Relaxed point defects in Gd25Rh53 (P-6m2)

Each is one defect in a periodic cell, named by the atoms that it adds and removes. Nearby atoms may have rearranged, and its site needn't be the most stable one. Unless it was free, the lattice is the bulk crystal's, which may come from another functional.

One Rh vacancy (Gd75Rh158, net moment 524.1 μB), relaxed in r2SCAN:
233
Lattice="-7.958 -4.5946 0 7.958 -4.5946 0 0 0 56.5416" pbc="T T T"
Rh -0.015 -6.117 0
Gd 2.653 -4.672 0
Gd -7.891 -4.556 0
Gd -2.719 -4.556 0
Rh 0 -3.063 0
Rh 5.305 -3.063 0
Rh -2.637 -1.523 0
Rh 2.653 -1.549 0
Rh -1.331 -6.892 2.121
Rh 1.357 -6.909 2.079
Rh -5.305 -4.559 2.079
Rh -0.002 -4.59 2.121
Rh 5.307 -4.59 2.121
Rh -4.01 -2.315 2.079
Rh -1.322 -2.298 2.121
Rh 1.324 -2.301 2.121
Rh 3.982 -2.301 2.121
Gd -2.645 -4.599 3.586
Gd 2.653 -4.585 3.586
Gd -0.008 -0.005 3.586
Rh 0.044 -6.151 4.301
Rh -5.305 -6.076 4.301
Rh -2.696 -1.557 4.301
Gd -5.305 -3.063 4.878
Gd 0 -3.063 4.861
Gd 5.305 -3.063 4.861
Rh -1.33 -5.358 6.433
Rh 2.653 -3.067 6.433
Rh -1.323 -0.764 6.433
Rh 0.001 -7.667 6.47
Rh -6.639 -5.355 6.47
Rh -3.972 -5.355 6.47
Rh 1.335 -5.357 6.47
Rh 3.971 -5.357 6.47
Rh -2.654 -3.072 6.47
Gd -5.305 -3.063 8.107
Gd 0 -3.063 8.092
Gd 5.305 -3.063 8.092
Rh -2.645 -4.599 8.651
Rh 2.653 -4.586 8.651
Rh -0.007 -0.004 8.651
Gd -0.003 -6.124 9.181
Gd -2.65 -1.53 9.181
Gd 2.653 -1.535 9.181
Rh -2.652 -6.127 10.829
Rh 2.653 -6.125 10.824
Rh -6.633 -3.83 10.824
Rh -3.978 -3.83 10.824
Rh -1.325 -3.829 10.829
Rh 1.326 -3.828 10.829
Rh 3.979 -3.828 10.829
Rh 6.63 -3.829 10.829
Rh -0.001 -1.532 10.829
Gd 0 -6.126 12.451
Gd -2.653 -1.532 12.451
Gd 2.653 -1.531 12.451
Rh -5.305 -3.063 13.003
Rh 0 -3.063 13.009
Rh 5.305 -3.063 13.009
Gd -2.653 -4.595 13.552
Gd 2.653 -4.594 13.552
Gd 0 0 13.552
Rh -1.326 -6.892 15.186
Rh 1.326 -6.892 15.183
Rh -5.305 -4.595 15.183
Rh 0 -4.595 15.186
Rh 5.305 -4.595 15.186
Rh -3.979 -2.297 15.183
Rh -1.327 -2.297 15.186
Rh 1.326 -2.297 15.186
Rh 3.979 -2.297 15.186
Gd -2.652 -4.595 16.811
Gd 2.653 -4.594 16.811
Gd 0 0 16.811
Rh -5.305 -6.125 17.365
Rh 0.001 -6.127 17.365
Rh -2.654 -1.532 17.365
Gd -5.305 -3.063 17.912
Gd 0 -3.063 17.915
Gd 5.305 -3.063 17.915
Rh 0 -7.659 19.542
Rh -3.978 -5.36 19.542
Rh -1.327 -5.36 19.542
Rh 1.327 -5.36 19.542
Rh 3.978 -5.36 19.542
Rh -2.653 -3.064 19.542
Rh 2.653 -3.064 19.542
Rh -1.325 -0.765 19.542
Rh 1.325 -0.765 19.542
Gd -5.305 -3.063 21.182
Gd 0 -3.063 21.183
Gd 5.305 -3.063 21.183
Rh -2.652 -4.595 21.725
Rh 2.653 -4.594 21.725
Rh 0 0 21.725
Gd 0 -6.126 22.259
Gd -2.653 -1.532 22.259
Gd 2.653 -1.531 22.259
Rh -2.653 -6.122 23.918
Rh 2.653 -6.122 23.917
Rh -6.635 -3.831 23.917
Rh -3.976 -3.831 23.917
Rh -1.33 -3.831 23.918
Rh 1.33 -3.831 23.918
Rh 3.976 -3.831 23.918
Rh 6.635 -3.831 23.918
Rh 0 -1.528 23.918
Gd 0 -6.126 25.476
Gd -2.653 -1.532 25.476
Gd 2.653 -1.531 25.476
Rh -5.305 -3.063 26.099
Rh 0 -3.063 26.099
Rh 5.305 -3.063 26.099
Gd -2.653 -4.595 26.636
Gd 2.653 -4.595 26.636
Gd 0 0 26.636
Rh -1.308 -6.881 28.271
Rh 1.308 -6.881 28.271
Rh -5.305 -4.616 28.271
Rh 0 -4.616 28.271
Rh 5.305 -4.616 28.271
Rh -3.961 -2.287 28.271
Rh -1.345 -2.287 28.271
Rh 1.345 -2.287 28.271
Rh 3.961 -2.287 28.271
Gd -2.653 -4.595 29.906
Gd 2.653 -4.595 29.906
Gd 0 0 29.906
Rh -5.305 -3.063 30.443
Rh 0 -3.063 30.443
Rh 5.305 -3.063 30.443
Gd 0 -6.126 31.065
Gd -2.653 -1.532 31.065
Gd 2.653 -1.531 31.065
Rh -2.653 -6.122 32.624
Rh 2.653 -6.122 32.624
Rh -6.635 -3.831 32.624
Rh -3.976 -3.831 32.624
Rh -1.33 -3.831 32.624
Rh 1.33 -3.831 32.624
Rh 3.976 -3.831 32.624
Rh 6.635 -3.831 32.624
Rh 0 -1.528 32.624
Gd 0 -6.126 34.283
Gd -2.653 -1.532 34.283
Gd 2.653 -1.531 34.283
Rh -2.652 -4.595 34.816
Rh 2.653 -4.594 34.816
Rh 0 0 34.816
Gd -5.305 -3.063 35.36
Gd 0 -3.063 35.358
Gd 5.305 -3.063 35.358
Rh 0 -7.659 36.999
Rh -3.978 -5.36 36.999
Rh -1.327 -5.36 36.999
Rh 1.327 -5.36 36.999
Rh 3.978 -5.36 36.999
Rh -2.653 -3.064 36.999
Rh 2.653 -3.064 36.999
Rh -1.325 -0.765 36.999
Rh 1.325 -0.765 36.999
Gd -5.305 -3.063 38.629
Gd 0 -3.063 38.626
Gd 5.305 -3.063 38.626
Rh -5.305 -6.125 39.177
Rh 0.001 -6.127 39.177
Rh -2.654 -1.532 39.177
Gd -2.652 -4.595 39.731
Gd 2.653 -4.594 39.731
Gd 0 0 39.731
Rh -1.326 -6.892 41.355
Rh 1.326 -6.892 41.359
Rh -5.305 -4.595 41.359
Rh 0 -4.595 41.355
Rh 5.305 -4.595 41.355
Rh -3.979 -2.297 41.359
Rh -1.327 -2.297 41.355
Rh 1.326 -2.297 41.355
Rh 3.979 -2.297 41.355
Gd -2.653 -4.595 42.989
Gd 2.653 -4.594 42.989
Gd 0 0 42.989
Rh -5.305 -3.063 43.538
Rh 0 -3.063 43.532
Rh 5.305 -3.063 43.532
Gd 0 -6.126 44.091
Gd -2.653 -1.532 44.091
Gd 2.653 -1.531 44.091
Rh -2.652 -6.127 45.713
Rh 2.653 -6.125 45.717
Rh -6.633 -3.83 45.717
Rh -3.978 -3.83 45.717
Rh -1.325 -3.829 45.713
Rh 1.326 -3.828 45.713
Rh 3.979 -3.828 45.713
Rh 6.63 -3.829 45.713
Rh -0.001 -1.532 45.713
Gd -0.003 -6.124 47.36
Gd -2.65 -1.53 47.36
Gd 2.653 -1.535 47.36
Rh -2.645 -4.599 47.89
Rh 2.653 -4.586 47.89
Rh -0.007 -0.004 47.89
Gd -5.305 -3.063 48.435
Gd 0 -3.063 48.45
Gd 5.305 -3.063 48.45
Rh 0.001 -7.667 50.072
Rh -6.639 -5.355 50.072
Rh -3.972 -5.355 50.072
Rh -1.33 -5.358 50.109
Rh 1.335 -5.357 50.072
Rh 3.971 -5.357 50.072
Rh -2.654 -3.072 50.072
Rh 2.653 -3.067 50.109
Rh -1.323 -0.764 50.109
Gd -5.305 -3.063 51.663
Gd 0 -3.063 51.681
Gd 5.305 -3.063 51.681
Rh 0.044 -6.151 52.24
Rh -5.305 -6.076 52.24
Rh -2.696 -1.557 52.24
Gd -2.645 -4.599 52.956
Gd 2.653 -4.585 52.956
Gd -0.008 -0.005 52.956
Rh -1.331 -6.892 54.421
Rh -0.002 -4.59 54.421
Rh 5.307 -4.59 54.421
Rh -1.322 -2.298 54.421
Rh 1.324 -2.301 54.421
Rh 3.982 -2.301 54.421
Rh 1.357 -6.909 54.463
Rh -5.305 -4.559 54.463
Rh -4.01 -2.315 54.463
